Relaxed structures from a DFT study of Ru on Al's site in GaAl7N8 (Cm)

They can include metastable forms and reference structures, such as a clean host or a free molecule. Learned potentials proposed many of the starting structures, and made any amorphous part.

A periodic cell (Al27Ga4N32Ru, charge -3, atomic moments summing to 1.7 μB), relaxed in r2SCAN:
64
Lattice="-5.0094 -6.2314 -5.3961 5.0094 -6.2314 5.3961 -5.0098 -6.2314 5.3975" pbc="T T T"
Al -5.018 -7.799 -2.699
N -4.375 -9.358 -1.876
Al -2.518 -6.18 -1.887
Al -7.514 -9.37 -1.771
Al -2.5 -9.319 -1.841
N -4.441 -6.251 -1.768
Al -2.474 -3.147 -1.839
N -6.86 -9.249 -0.072
N -1.957 -9.245 -0.077
Al -4.922 -12.445 -0.008
Ga -4.98 -9.391 0.001
Al -0.033 -9.289 -0.036
Al -5.015 -6.248 0.019
N -1.977 -6.218 -0.019
Ga -0.031 -6.225 -0.03
N -1.904 -3.121 0.003
Ru -8.087 -11.009 0.878
N -4.248 -10.938 0.911
Al -2.229 -10.891 0.902
N -0.131 -10.805 0.948
N -4.393 -7.76 0.921
Al -2.521 -7.77 0.883
N 0.612 -7.792 0.903
Al -2.511 -4.667 0.884
N 0.609 -4.654 0.902
N 0.596 -1.659 0.925
N -6.897 -14.003 2.68
Al -5.006 -14.003 2.677
N -1.897 -14.021 2.691
Al -4.941 -10.908 2.666
Al -5.01 -7.808 2.678
N -1.89 -7.799 2.666
Al 0.003 -7.793 2.688
N -1.894 -4.669 2.67
Al 0.004 -4.676 2.684
N -6.762 -10.893 2.839
N -1.947 -10.899 2.826
Al -0.023 -10.899 2.759
N -4.384 -6.254 3.485
N 0.634 -6.228 3.548
N -4.425 -15.563 3.562
N -4.364 -12.486 3.56
Al -2.487 -12.481 3.626
N -4.396 -9.326 3.599
Al -2.51 -9.321 3.621
N 0.623 -9.329 3.589
Al -2.474 -6.213 3.622
Al 2.521 -6.245 3.571
N -1.725 -6.377 5.28
N 3.063 -6.296 5.339
N -1.904 -12.458 5.429
Al -5.017 -9.368 5.378
N -1.964 -9.335 5.427
Ga -0.021 -9.316 5.41
Ga -4.927 -6.253 5.377
Al -2.494 -14.069 6.289
Al -2.508 -10.902 6.299
N 0.604 -10.929 6.31
N 0.655 -7.763 6.325
Al 2.533 -7.795 6.289
Al -2.512 -7.689 6.29
N -1.894 -14.028 8.082
N -1.889 -10.901 8.09
Al 0.007 -10.907 8.093

A periodic cell (Al27Ga4N32Ru, charge -2, atomic moments summing to 2.5 μB), relaxed in r2SCAN:
64
Lattice="-5.0094 -6.2314 -5.3961 5.0094 -6.2314 5.3961 -5.0098 -6.2314 5.3975" pbc="T T T"
Al -5.007 -7.786 -2.694
N -4.375 -9.348 -1.863
Al -7.509 -9.348 -1.793
Al -2.496 -9.33 -1.821
N -4.424 -6.234 -1.78
Al -2.503 -6.207 -1.825
Al -2.472 -3.123 -1.795
N -6.884 -9.21 -0.085
Ga -5 -9.365 0.003
N -1.953 -9.288 -0.042
Al -0.039 -9.309 -0.019
Al -5.006 -6.237 0.017
N -1.962 -6.233 0.015
Ga -0.015 -6.228 -0.008
N -1.896 -3.103 0.03
Ru -7.783 -11.007 0.927
N -4.322 -10.937 0.923
Al -2.369 -10.894 0.909
N 0.087 -10.84 0.925
N -4.394 -7.751 0.933
Al -2.519 -7.784 0.897
N 0.616 -7.811 0.914
Al -2.498 -4.666 0.899
N 0.613 -4.643 0.917
N 0.616 -1.602 0.924
N -6.892 -14.012 2.7
Al -4.998 -14.01 2.698
N -1.887 -14.008 2.69
Al -4.959 -10.905 2.704
Al -0.028 -10.9 2.732
Al -5.003 -7.792 2.701
N -1.888 -7.812 2.669
Al 0.004 -7.796 2.695
N -1.891 -4.669 2.688
Al 0.004 -4.67 2.697
N -1.941 -10.899 2.778
N -6.78 -10.895 2.922
N -4.375 -6.234 3.543
N -4.415 -15.571 3.589
N -4.361 -12.482 3.573
Al -2.481 -12.473 3.625
N -4.394 -9.322 3.612
Al -2.507 -9.33 3.618
N 0.629 -9.341 3.577
Al -2.466 -6.238 3.593
N 0.623 -6.229 3.56
Al 2.509 -6.235 3.58
N -1.757 -6.43 5.264
N -1.896 -12.447 5.426
N -1.955 -9.362 5.42
Al -5.005 -9.347 5.398
Ga -0.01 -9.335 5.408
N 3.029 -6.267 5.364
Ga -4.997 -6.24 5.39
Al 0.063 -6.233 5.39
Al -2.493 -14.038 6.3
Al -2.503 -10.908 6.309
N 0.617 -10.933 6.323
Al -2.489 -7.75 6.299
N 0.641 -7.771 6.333
Al 2.517 -7.788 6.306
N -1.89 -14.017 8.1
N -1.886 -10.903 8.1
Al 0.013 -10.903 8.105

A periodic cell (Al27Ga4N32Ru, atomic moments summing to 0.8 μB), relaxed in r2SCAN:
64
Lattice="-5.0094 -6.2314 -5.3961 5.0094 -6.2314 5.3961 -5.0098 -6.2314 5.3975" pbc="T T T"
Al -5.013 -7.789 -2.701
N -4.368 -9.347 -1.859
Al -2.478 -9.351 -1.812
N -4.432 -6.239 -1.787
Al -2.539 -6.263 -1.745
N -6.945 -9.23 -0.118
Ga -10.011 -12.451 -0.004
N -1.967 -12.448 -0.008
N -1.908 -9.362 -0.002
Ga -5.012 -9.313 -0.038
N -1.958 -6.256 0.037
Al -5.009 -6.23 0.013
Ga -0.011 -6.235 0.002
N -1.903 -3.091 0.039
Al 0 -3.108 0.006
N -4.493 -10.935 0.933
Al -2.536 -10.902 0.907
N 0.609 -10.87 0.933
N -4.394 -7.759 0.924
Al -2.501 -7.814 0.912
N 0.607 -7.82 0.922
Al -2.5 -4.67 0.897
N 0.604 -4.641 0.915
N 0.606 -1.583 0.92
Ru -7.303 -10.908 0.978
N -6.914 -14.005 2.699
Al -5.013 -14.006 2.699
N -1.896 -14.01 2.687
N -1.908 -10.901 2.696
Al 0.009 -10.902 2.711
Al -5.012 -7.797 2.7
N -1.897 -7.808 2.687
Al -0.004 -7.792 2.698
N -1.901 -4.67 2.687
Al -0.001 -4.671 2.695
Al -4.989 -10.905 2.771
N -6.865 -10.911 2.966
Al -2.537 -15.571 3.534
N -4.402 -6.231 3.542
Al -2.512 -6.24 3.543
N -4.435 -15.576 3.578
N -4.366 -12.475 3.572
Al -2.476 -12.467 3.602
N -4.4 -9.332 3.61
Al -2.502 -9.342 3.599
N 0.612 -9.339 3.572
N 0.609 -6.229 3.575
Al 2.506 -6.226 3.581
Al 2.496 -9.316 3.656
N -1.872 -6.355 5.28
Al -4.989 -15.579 5.393
N -1.901 -12.451 5.405
N -1.957 -9.361 5.4
Ga -0.011 -9.347 5.406
Al 0.013 -6.26 5.363
Al -2.522 -13.995 6.302
Al -2.515 -10.909 6.302
N 0.616 -10.935 6.316
Al -2.522 -7.805 6.298
N 0.616 -7.757 6.32
Al 2.508 -7.771 6.306
N -1.904 -14.028 8.097
N -1.899 -10.908 8.087
Al -0.006 -10.906 8.089

A periodic cell (Al27Ga4N32Ru, charge +2, atomic moments summing to 0.9 μB), relaxed in r2SCAN:
64
Lattice="-5.0094 -6.2314 -5.3961 5.0094 -6.2314 5.3961 -5.0098 -6.2314 5.3975" pbc="T T T"
Al -5.017 -7.797 -2.69
N -4.384 -9.352 -1.838
Al -2.479 -9.365 -1.8
Al -2.547 -6.296 -1.76
N -4.427 -6.241 -1.793
N -1.958 -12.463 0.006
N -1.902 -9.36 0.013
N -6.974 -9.295 -0.025
Ga -4.926 -9.323 -0.014
Al -5.005 -6.229 0.014
N -1.955 -6.239 0.008
Ga -0.005 -6.226 0.003
N -1.898 -3.126 0.012
Al 0.006 -3.13 0.008
Ru -7.396 -10.885 0.89
N -4.441 -10.937 0.924
Al -2.508 -10.909 0.913
N 0.648 -10.881 0.925
N -4.394 -7.76 0.928
Al -2.492 -7.798 0.917
N 0.607 -7.822 0.929
Al -2.506 -4.679 0.905
N 0.614 -4.649 0.928
N 0.6 -1.594 0.929
N -6.911 -14.026 2.709
Al -5.009 -14.017 2.702
N -1.899 -14.027 2.707
Al -4.938 -10.911 2.734
N -1.896 -10.907 2.699
Al -0.003 -10.904 2.75
Al -5.005 -7.798 2.707
N -1.895 -7.802 2.709
Al -0.001 -7.797 2.71
N -1.898 -4.678 2.71
Al 0.006 -4.681 2.701
N -6.888 -10.932 2.753
Al -2.546 -15.58 3.513
Al -2.512 -6.245 3.54
N -4.426 -15.584 3.596
N -4.38 -12.472 3.568
Al -2.483 -12.471 3.603
Al -2.507 -9.35 3.601
N -4.412 -9.349 3.604
N 0.625 -9.35 3.569
Al 2.498 -9.304 3.641
N -4.387 -6.237 3.559
N 0.599 -6.239 3.595
Al 2.504 -6.227 3.594
Al -5.018 -15.544 5.379
N -1.9 -12.463 5.402
N -1.953 -9.355 5.397
Ga -0.004 -9.356 5.41
Ga -5.025 -6.273 5.371
N -1.88 -6.29 5.396
Al 0.08 -6.262 5.387
Al -2.534 -13.945 6.346
Al -2.507 -10.911 6.308
N 0.615 -10.94 6.324
Al -2.536 -7.855 6.339
N 0.622 -7.77 6.325
Al 2.516 -7.8 6.308
N -1.896 -14.025 8.106
N -1.9 -10.916 8.099
Al -0.008 -10.914 8.094

A periodic cell (Al27Ga4N32Ru, charge -4, atomic moments summing to 0.9 μB), relaxed in r2SCAN:
64
Lattice="-5.0094 -6.2314 -5.3961 5.0094 -6.2314 5.3961 -5.0098 -6.2314 5.3975" pbc="T T T"
Al -5.048 -7.825 -2.69
Al -2.587 -6.159 -2.001
N -4.389 -9.38 -1.869
Al -7.541 -9.385 -1.759
Al -2.511 -9.313 -1.837
Al -2.477 -3.15 -1.841
N -4.504 -6.293 -1.73
N -6.876 -9.204 -0.084
N -1.968 -9.231 -0.081
N -2.008 -6.215 -0.056
Ga -9.866 -12.462 0.018
Al -4.888 -12.445 -0.011
Ga -5.003 -9.399 0.006
Ga -0.063 -6.234 -0.049
Al -0.026 -3.16 -0.026
N -1.92 -3.126 -0.003
Ru -8.027 -11.111 0.933
N -4.231 -10.934 0.911
Al -2.19 -10.881 0.902
N -0.143 -10.768 0.934
N -4.406 -7.77 0.929
Al -2.533 -7.758 0.874
N 0.601 -7.797 0.896
Al -2.525 -4.675 0.87
N 0.595 -4.674 0.895
N 0.539 -1.709 0.937
N -6.895 -14.016 2.688
Al -5.016 -14.001 2.664
N -1.92 -14.033 2.695
Al -4.909 -10.907 2.67
Al 0.017 -10.944 2.724
Al -5.017 -7.819 2.683
N -1.901 -7.78 2.667
Al -0.008 -7.801 2.683
N -1.902 -4.667 2.658
Al -0.007 -4.691 2.678
N -1.939 -10.897 2.835
N -6.71 -10.873 2.863
N -4.442 -15.561 3.546
N -4.409 -6.262 3.47
N 0.644 -6.238 3.539
N -4.356 -12.494 3.556
Al -2.479 -12.481 3.631
N -4.384 -9.325 3.605
Al -2.499 -9.312 3.628
N 0.619 -9.344 3.579
Al 2.531 -6.246 3.577
Al -2.504 -6.176 3.658
Al -5.036 -15.527 5.344
N -1.675 -6.375 5.271
N 3.076 -6.295 5.342
Al -0.03 -12.485 5.439
N -1.924 -12.439 5.447
N -1.983 -9.3 5.441
Ga -0.04 -9.308 5.406
Al -2.508 -14.051 6.289
Al -2.522 -10.876 6.299
N 0.59 -10.926 6.31
N 0.668 -7.766 6.319
Al 2.545 -7.794 6.288
Al -2.576 -7.588 6.328
N -1.901 -14.03 8.081
N -1.903 -10.897 8.092
Al -0.008 -10.909 8.094

A periodic cell (Al27Ga4N32Ru, charge -1, atomic moments summing to 1.7 μB), relaxed in r2SCAN:
64
Lattice="-5.0094 -6.2314 -5.3961 5.0094 -6.2314 5.3961 -5.0098 -6.2314 5.3975" pbc="T T T"
Al -5.02 -7.827 -2.695
N -4.382 -9.386 -1.85
Al -2.495 -9.35 -1.811
Al -2.529 -6.28 -1.773
N -4.367 -6.494 -1.641
N -6.945 -9.332 -0.013
Ga -4.999 -9.339 -0.014
N -1.916 -9.337 -0.009
Al -5.018 -6.257 0.044
N -1.938 -6.23 0.018
N -1.884 -3.116 0.02
Al -7.522 -10.905 0.852
N -4.408 -10.931 0.926
Al -2.493 -10.902 0.908
Al -2.512 -7.793 0.91
N 0.611 -7.816 0.917
Al -2.509 -4.669 0.903
N 0.616 -4.642 0.925
N 0.614 -1.589 0.919
N -4.393 -7.786 0.957
N -6.895 -14.024 2.693
Al -5.004 -13.998 2.694
N -1.906 -14.031 2.697
N -7.002 -10.912 2.703
Al -5.038 -10.908 2.702
N -1.955 -10.907 2.699
Ru 0.192 -10.941 2.715
Al -5.003 -7.803 2.709
N -1.903 -7.789 2.7
Al -0.01 -7.752 2.699
N -1.91 -4.668 2.701
Al -0.011 -4.671 2.694
N -4.384 -6.25 3.528
N -4.42 -15.551 3.557
Al -2.523 -15.573 3.59
N -4.394 -12.451 3.567
Al -2.472 -12.459 3.595
N -4.428 -9.36 3.605
Al -2.497 -9.356 3.591
Al 2.512 -9.306 3.623
Al -2.498 -6.234 3.594
N 0.592 -6.192 3.585
Al 2.49 -6.229 3.582
N 0.682 -9.106 3.691
Al -5.021 -15.551 5.356
Ga -5.005 -12.456 5.401
N -1.915 -12.465 5.414
Al -4.994 -9.349 5.407
N -1.969 -9.344 5.405
Ga -0.017 -9.33 5.416
N -1.885 -6.24 5.388
Al 0.018 -6.229 5.388
N 3.037 -6.237 5.382
N -4.346 -17.093 6.034
Al -2.505 -14.025 6.304
Al -2.503 -10.907 6.304
N 0.61 -10.935 6.32
Al -2.503 -7.777 6.302
Al 2.496 -7.789 6.303
N 0.615 -7.73 6.339
N -1.883 -14.009 8.091
N -1.888 -10.908 8.095
Al 0.011 -10.905 8.101
Ga -0.021 -12.474 10.767

A periodic cell (Al27Ga4N32Ru, charge -1, atomic moments summing to 3.5 μB), relaxed in r2SCAN:
64
Lattice="-5.0094 -6.2314 -5.3961 5.0094 -6.2314 5.3961 -5.0098 -6.2314 5.3975" pbc="T T T"
Al -5.001 -7.804 -2.692
N -4.378 -9.373 -1.851
Al -2.489 -9.346 -1.809
Al -2.501 -6.242 -1.795
Al -2.436 -3.104 -1.787
N -4.346 -6.417 -1.686
N -1.905 -9.351 -0.003
N -6.944 -9.328 -0.013
Ga -5.005 -9.335 -0.019
Al -4.997 -6.249 0.022
N -1.946 -6.232 0.019
Ga -0.01 -6.231 0.014
N -1.879 -3.115 0.032
Al 0.012 -3.11 0.018
Al -7.461 -10.909 0.888
N -4.432 -10.933 0.89
Al -2.538 -10.908 0.893
N -4.388 -7.78 0.948
Al -2.503 -7.799 0.91
N 0.616 -7.818 0.921
Al -2.504 -4.67 0.906
N 0.624 -4.642 0.922
N 0.621 -1.583 0.921
N -6.9 -14.027 2.692
Al -5.016 -14.018 2.692
N -1.898 -14.028 2.705
N -6.886 -10.912 2.704
Al -4.967 -10.909 2.702
N -2.22 -10.922 2.713
Ru -0.094 -10.888 2.683
Al -5.005 -7.785 2.707
N -1.897 -7.799 2.706
Al 0.007 -7.773 2.704
N -1.899 -4.672 2.701
Al 0.001 -4.671 2.695
N -4.376 -6.236 3.538
N -4.415 -15.565 3.563
Al -2.515 -15.581 3.592
N -4.431 -12.489 3.583
Al -2.543 -12.496 3.617
N -4.451 -9.326 3.62
Al -2.545 -9.341 3.605
Al -2.487 -6.234 3.595
N 0.6 -6.204 3.584
Al 2.5 -6.231 3.586
N 0.738 -9.161 3.65
Al -5.002 -15.564 5.37
N -1.905 -12.469 5.407
N -1.952 -9.346 5.397
Ga 0.008 -9.337 5.391
N -1.88 -6.252 5.386
Ga -5.001 -6.224 5.387
Al 0.014 -6.238 5.382
N 3.057 -6.23 5.388
N -4.287 -17.084 6.103
Al -2.499 -14.023 6.307
Al -2.494 -10.909 6.299
N 0.614 -10.933 6.318
Al -2.497 -7.783 6.301
Al 2.508 -7.787 6.306
N 0.622 -7.741 6.331
N -1.879 -14.001 8.089
N -1.888 -10.908 8.094
Al 0.011 -10.905 8.097

A periodic cell (Al27Ga4N32Ru, charge +1), relaxed in r2SCAN:
64
Lattice="-5.0094 -6.2314 -5.3961 5.0094 -6.2314 5.3961 -5.0098 -6.2314 5.3975" pbc="T T T"
Al -5.025 -7.846 -2.711
Al -7.517 -9.355 -1.804
N -4.374 -9.361 -1.836
Al -2.481 -9.358 -1.81
Al -2.463 -6.268 -1.787
Al -2.431 -3.09 -1.782
N -4.384 -6.326 -1.749
N -6.954 -9.345 -0.005
Ga -5.003 -9.349 -0.004
N -1.903 -9.347 -0.003
N -1.943 -6.235 0.007
N -1.886 -3.118 0.014
Al -5.023 -6.249 0.053
N 0.645 -10.878 0.822
Al -7.46 -10.913 0.874
N -4.399 -10.939 0.927
Al -2.504 -10.904 0.883
N -4.386 -7.772 0.926
Al -2.499 -7.796 0.905
N 0.617 -7.827 0.921
Al -2.495 -4.674 0.908
N 0.618 -4.648 0.926
N 0.616 -1.587 0.921
N -6.892 -14.029 2.696
Al -4.995 -14.021 2.697
N -1.899 -14.033 2.699
N -6.96 -10.914 2.704
Al -5.016 -10.913 2.702
N -1.918 -10.906 2.699
Ru 0.136 -10.899 2.707
Al -4.992 -7.793 2.699
N -1.898 -7.794 2.7
Al -0.016 -7.743 2.682
N -1.894 -4.674 2.701
Al 0.003 -4.676 2.7
N -4.375 -6.235 3.55
N -4.408 -15.581 3.586
N -4.386 -12.463 3.559
Al -2.489 -12.485 3.605
N -4.421 -9.357 3.596
Al -2.515 -9.333 3.601
N 0.663 -9.257 3.612
Al -2.482 -6.232 3.595
N 0.601 -6.226 3.596
Al 2.501 -6.231 3.583
Al -5.024 -15.542 5.361
Ga -5.003 -12.461 5.4
N -1.904 -12.468 5.402
Al -4.989 -9.358 5.405
N -1.963 -9.351 5.398
Ga -0.029 -9.339 5.445
Ga -5.037 -6.274 5.357
N -1.888 -6.242 5.395
Al 0.019 -6.237 5.396
N 3.049 -6.238 5.389
Al -2.498 -14.025 6.304
Al -2.504 -10.914 6.306
N 0.616 -10.939 6.311
Al -2.498 -7.786 6.302
N 0.622 -7.757 6.319
Al 2.509 -7.796 6.301
N -1.881 -14.013 8.094
N -1.889 -10.915 8.094
Al 0.007 -10.909 8.096

A periodic cell (Al27Ga4N32Ru, charge +3, atomic moments summing to 1.7 μB), relaxed in r2SCAN:
64
Lattice="-5.0094 -6.2314 -5.3961 5.0094 -6.2314 5.3961 -5.0098 -6.2314 5.3975" pbc="T T T"
Al -5.04 -7.87 -2.736
Al -7.523 -9.362 -1.807
Al -2.487 -9.352 -1.813
N -4.381 -9.344 -1.828
N -4.412 -6.237 -1.803
Al -2.409 -6.249 -1.795
Al -2.387 -3.1 -1.791
N -6.974 -9.347 -0.002
Ga -5.014 -9.343 -0.003
N -1.902 -9.343 0.001
N -1.959 -6.232 0
Ga -0.001 -6.215 0.001
N -1.902 -3.114 0.004
Al -2.53 -10.897 0.821
Al -7.412 -10.91 0.89
N -4.398 -10.936 0.927
N 0.609 -10.877 0.92
N -4.398 -7.763 0.917
Al -2.511 -7.79 0.901
N 0.614 -7.816 0.92
Al -2.494 -4.67 0.912
N 0.609 -4.645 0.926
N 0.615 -1.589 0.918
N -6.903 -14.019 2.699
Al -5 -14.021 2.696
N -1.901 -14.027 2.697
N -6.928 -10.908 2.703
Al -5.002 -10.908 2.7
N -1.849 -10.899 2.697
Ru 0.058 -10.897 2.702
Al -5.002 -7.786 2.694
N -1.903 -7.79 2.698
Al -0.032 -7.709 2.659
N -1.894 -4.669 2.7
Al -0.001 -4.67 2.703
N -4.415 -15.581 3.594
N -4.381 -12.458 3.555
Al -2.513 -12.533 3.636
N -4.42 -9.352 3.592
Al -2.542 -9.275 3.63
N 0.622 -9.338 3.563
N -4.381 -6.226 3.558
Al -2.486 -6.215 3.594
N 0.595 -6.233 3.603
Al 2.494 -6.226 3.578
Al -5.036 -15.5 5.35
Ga -5.052 -6.321 5.337
N -1.902 -12.463 5.402
Al -5.001 -9.364 5.403
N -1.962 -9.348 5.397
N -1.905 -6.233 5.399
Al 0.006 -6.236 5.394
N 3.05 -6.233 5.393
Al -0.025 -12.465 5.484
Ga -0.044 -9.346 5.497
Al -2.503 -14.023 6.306
Al -2.518 -10.911 6.312
N 0.617 -10.934 6.318
Al -2.502 -7.779 6.306
N 0.613 -7.758 6.31
Al 2.5 -7.797 6.297
N -1.898 -14.015 8.097
N -1.899 -10.909 8.095
Al -0.006 -10.904 8.105

A periodic cell (Al27Ga4N32Ru, charge -3, atomic moments summing to 1.7 μB), relaxed in r2SCAN:
64
Lattice="-5.0094 -6.2314 -5.3961 5.0094 -6.2314 5.3961 -5.0098 -6.2314 5.3975" pbc="T T T"
Al -5.004 -7.712 -2.691
N -4.383 -9.345 -1.881
Al -2.496 -9.326 -1.826
Al -2.446 -6.21 -1.807
Al -2.404 -3.139 -1.804
N -4.262 -6.361 -1.712
N -6.928 -9.328 -0.012
Ga -4.992 -9.321 -0.038
N -1.913 -9.324 -0.038
Al -4.99 -6.211 -0.045
N -1.925 -6.223 0.03
Ga 0.006 -6.249 0.019
N -1.872 -3.123 0.039
Al 0.014 -3.092 0.029
Ga 0.003 -12.409 0.068
Al 0.012 -9.386 0.051
N -4.429 -10.937 0.805
Al -7.422 -10.909 0.931
Al -2.503 -10.903 0.866
N -4.387 -7.756 0.937
Al -2.504 -7.787 0.904
N 0.624 -7.831 0.928
Al -2.5 -4.67 0.912
N 0.628 -4.64 0.92
N 0.627 -1.575 0.931
N -1.909 -14.061 2.702
N -6.878 -14.024 2.685
Al -5 -14.042 2.702
N -6.759 -10.912 2.707
Al -4.752 -10.909 2.697
N -2.609 -10.887 2.701
Ru -0.55 -10.907 2.681
Al 0.007 -7.871 2.703
Al -5.001 -7.762 2.709
N -1.906 -7.76 2.704
N -1.896 -4.669 2.708
Al 0.004 -4.672 2.694
N -4.419 -15.592 3.595
Al -2.521 -15.589 3.607
N -4.41 -12.552 3.614
Al -2.48 -12.485 3.607
Al -2.522 -9.31 3.615
N 0.787 -9.236 3.629
Al 2.49 -6.252 3.566
N -4.383 -6.219 3.56
Al -2.497 -6.22 3.608
N 0.592 -6.235 3.554
N -4.457 -9.261 3.654
Ga 0.011 -9.381 5.325
N -1.906 -12.481 5.432
N -1.961 -9.33 5.426
N -1.869 -6.254 5.385
Al 0.021 -6.256 5.362
N 3.04 -6.254 5.353
N -4.228 -17.098 6.186
Al -2.498 -14.036 6.311
Al -2.493 -10.909 6.292
N 0.619 -10.938 6.335
Al -2.495 -7.769 6.313
N 0.62 -7.761 6.326
Al 2.503 -7.795 6.3
N -1.868 -14.008 8.079
N -1.9 -10.908 8.093
Al 0.003 -10.91 8.108

A periodic cell (Al27Ga4N32Ru, charge -2, atomic moments summing to 2.5 μB), relaxed in r2SCAN:
64
Lattice="-5.0094 -6.2314 -5.3961 5.0094 -6.2314 5.3961 -5.0098 -6.2314 5.3975" pbc="T T T"
Al -4.995 -7.764 -2.688
N -4.378 -9.365 -1.863
Al -2.49 -9.339 -1.816
Al -2.471 -6.229 -1.799
Al -2.438 -3.121 -1.797
N -4.293 -6.41 -1.686
Ga 0.011 -12.444 0.015
N -6.94 -9.327 -0.013
Ga -5.002 -9.328 -0.028
N -1.904 -9.34 -0.017
Al -4.986 -6.234 -0.007
N -1.934 -6.228 0.028
Ga -0.001 -6.239 0.016
N -1.882 -3.116 0.034
Al 0.007 -3.103 0.023
Al -7.456 -10.909 0.908
N -4.439 -10.934 0.851
Al -2.529 -10.9 0.884
N -4.386 -7.773 0.946
Al -2.502 -7.796 0.909
N 0.621 -7.824 0.923
Al -2.502 -4.67 0.909
N 0.626 -4.641 0.92
N 0.625 -1.585 0.926
N -6.888 -14.029 2.687
Al -5.007 -14.024 2.7
N -1.897 -14.033 2.704
N -6.832 -10.911 2.704
Al -4.878 -10.908 2.701
N -2.416 -10.891 2.701
Ru -0.277 -10.92 2.687
Al -5.009 -7.777 2.707
N -1.897 -7.784 2.706
Al 0.013 -7.819 2.705
N -1.896 -4.668 2.705
Al 0.003 -4.673 2.694
N -4.378 -6.234 3.539
N -4.414 -15.575 3.575
Al -2.516 -15.578 3.597
N -4.419 -12.513 3.599
Al -2.505 -12.472 3.603
N -4.462 -9.296 3.637
Al -2.543 -9.325 3.605
Al -2.491 -6.229 3.599
N 0.596 -6.217 3.572
Al 2.495 -6.239 3.58
N 0.746 -9.191 3.655
Al -4.992 -15.592 5.403
N -1.899 -12.469 5.411
Ga 0.014 -9.351 5.371
N -1.954 -9.34 5.404
N -1.879 -6.252 5.385
Al 0.012 -6.246 5.374
N 3.051 -6.235 5.378
N -4.27 -17.103 6.122
Al -2.498 -14.024 6.304
Al -2.492 -10.908 6.293
N 0.618 -10.935 6.328
Al -2.495 -7.78 6.304
Al 2.506 -7.787 6.306
N 0.623 -7.742 6.336
N -1.88 -14.004 8.084
N -1.892 -10.91 8.093
Al 0.009 -10.908 8.102

A periodic cell (Al27Ga4N32Ru, atomic moments summing to 0.8 μB), relaxed in r2SCAN:
64
Lattice="-5.0094 -6.2314 -5.3961 5.0094 -6.2314 5.3961 -5.0098 -6.2314 5.3975" pbc="T T T"
Al -5.034 -7.853 -2.696
N -4.385 -9.384 -1.845
Al -2.496 -9.353 -1.815
Al -2.504 -6.285 -1.776
N -4.385 -6.447 -1.67
N -6.953 -9.328 -0.016
Ga -5.005 -9.34 -0.009
N -1.92 -9.332 -0.011
N -1.944 -6.228 0.01
N -1.899 -3.109 0.005
Al -5.033 -6.263 0.056
N 0.642 -10.82 0.743
Al -7.503 -10.893 0.859
N -4.41 -10.932 0.925
Al -2.501 -10.894 0.898
Al -2.515 -7.787 0.906
N 0.607 -7.802 0.905
Al -2.509 -4.667 0.897
N 0.61 -4.631 0.92
N 0.603 -1.57 0.922
N -4.397 -7.779 0.953
N -6.9 -14.028 2.687
Al -5.005 -14.007 2.681
N -1.913 -14.029 2.693
Ru 0.187 -10.962 2.724
N -6.998 -10.916 2.702
Al -5.037 -10.907 2.698
N -1.929 -10.91 2.699
Al -5.005 -7.791 2.71
N -1.911 -7.787 2.696
Al -0.024 -7.746 2.671
N -1.911 -4.667 2.694
Al -0.013 -4.677 2.691
N -4.387 -6.226 3.542
N -4.424 -15.559 3.563
Al -2.525 -15.575 3.585
N -4.398 -12.454 3.551
Al -2.487 -12.466 3.596
N -4.433 -9.355 3.6
Al -2.511 -9.348 3.587
Al 2.533 -9.308 3.604
N 0.656 -9.193 3.596
Al -2.497 -6.227 3.589
N 0.588 -6.213 3.585
Al 2.49 -6.222 3.58
Al -5.033 -15.526 5.353
N -1.919 -12.462 5.406
Ga -5.008 -12.444 5.389
Al -5.003 -9.339 5.403
N -1.97 -9.339 5.393
Ga -0.024 -9.331 5.402
N -1.899 -6.228 5.388
Al 0.008 -6.224 5.385
N 3.039 -6.226 5.384
Al -2.511 -14.017 6.299
Al -2.51 -10.902 6.297
N 0.604 -10.934 6.302
Al -2.509 -7.774 6.296
Al 2.499 -7.784 6.296
N 0.612 -7.743 6.309
N -1.889 -14.004 8.089
N -1.897 -10.907 8.087
Al -0.001 -10.897 8.088
Ga -0.026 -12.457 10.764

A periodic cell (Al27Ga4N32Ru, charge +2, atomic moments summing to 0.9 μB), relaxed in r2SCAN:
64
Lattice="-5.0094 -6.2314 -5.3961 5.0094 -6.2314 5.3961 -5.0098 -6.2314 5.3975" pbc="T T T"
Al -5.039 -7.87 -2.735
Al -7.525 -9.361 -1.807
N -4.381 -9.356 -1.835
Al -2.488 -9.358 -1.811
N -4.417 -6.298 -1.781
Al -2.436 -6.262 -1.794
Al -2.406 -3.096 -1.789
Ga -5.011 -9.35 -0.004
N -6.965 -9.349 -0.007
N -1.908 -9.348 -0.003
N -1.957 -6.237 -0.001
N -1.896 -3.118 0.005
Al -7.444 -10.914 0.882
N -4.397 -10.94 0.925
Al -2.512 -10.906 0.857
N 0.638 -10.866 0.882
N -4.396 -7.77 0.922
Al -2.51 -7.797 0.9
N 0.611 -7.819 0.913
Al -2.494 -4.674 0.907
N 0.612 -4.646 0.923
N 0.615 -1.588 0.913
N -6.902 -14.026 2.696
Al -4.999 -14.024 2.693
N -1.906 -14.032 2.695
N -6.944 -10.914 2.705
Al -5.009 -10.911 2.697
N -1.88 -10.908 2.696
Ru 0.103 -10.914 2.736
Al -4.999 -7.79 2.698
N -1.909 -7.796 2.696
Al -0.034 -7.723 2.66
N -1.898 -4.673 2.697
Al -0.003 -4.676 2.699
N -4.417 -15.583 3.588
N -4.385 -12.462 3.552
Al -2.504 -12.508 3.62
N -4.42 -9.356 3.592
Al -2.527 -9.316 3.615
N 0.644 -9.29 3.56
N -4.381 -6.228 3.556
Al -2.487 -6.226 3.592
N 0.595 -6.232 3.594
Al 2.497 -6.229 3.579
Al -5.034 -15.53 5.359
Ga -5.01 -12.452 5.394
N -1.905 -12.469 5.401
Al -4.997 -9.361 5.4
N -1.959 -9.349 5.396
Ga -5.043 -6.284 5.354
N -1.895 -6.238 5.392
Al 0.011 -6.235 5.391
N 3.051 -6.237 5.387
Al -0.022 -12.477 5.473
Ga -0.033 -9.343 5.465
Al -2.505 -14.029 6.301
Al -2.512 -10.913 6.305
N 0.616 -10.936 6.308
Al -2.501 -7.781 6.3
N 0.617 -7.761 6.308
Al 2.505 -7.797 6.295
N -1.892 -14.015 8.093
N -1.897 -10.913 8.09
Al -0.003 -10.908 8.098
